Relaxed crystal structures

Li3VO4 (Cmcm), relaxed in r2SCAN:
{"group": "Cmcm", "cell": {"a": 7.489, "b": 7.368, "c": 6.306}, "sites": [["V", "4c", 0, 0.1722, 0.25], ["Li", "4c", 0, 0.8143, 0.25], ["Li", "8e", 0.3232, 0, 0], ["O", "8g", 0.1783, 0.027, 0.25], ["O", "8f", 0, 0.3032, 0.0253]]}
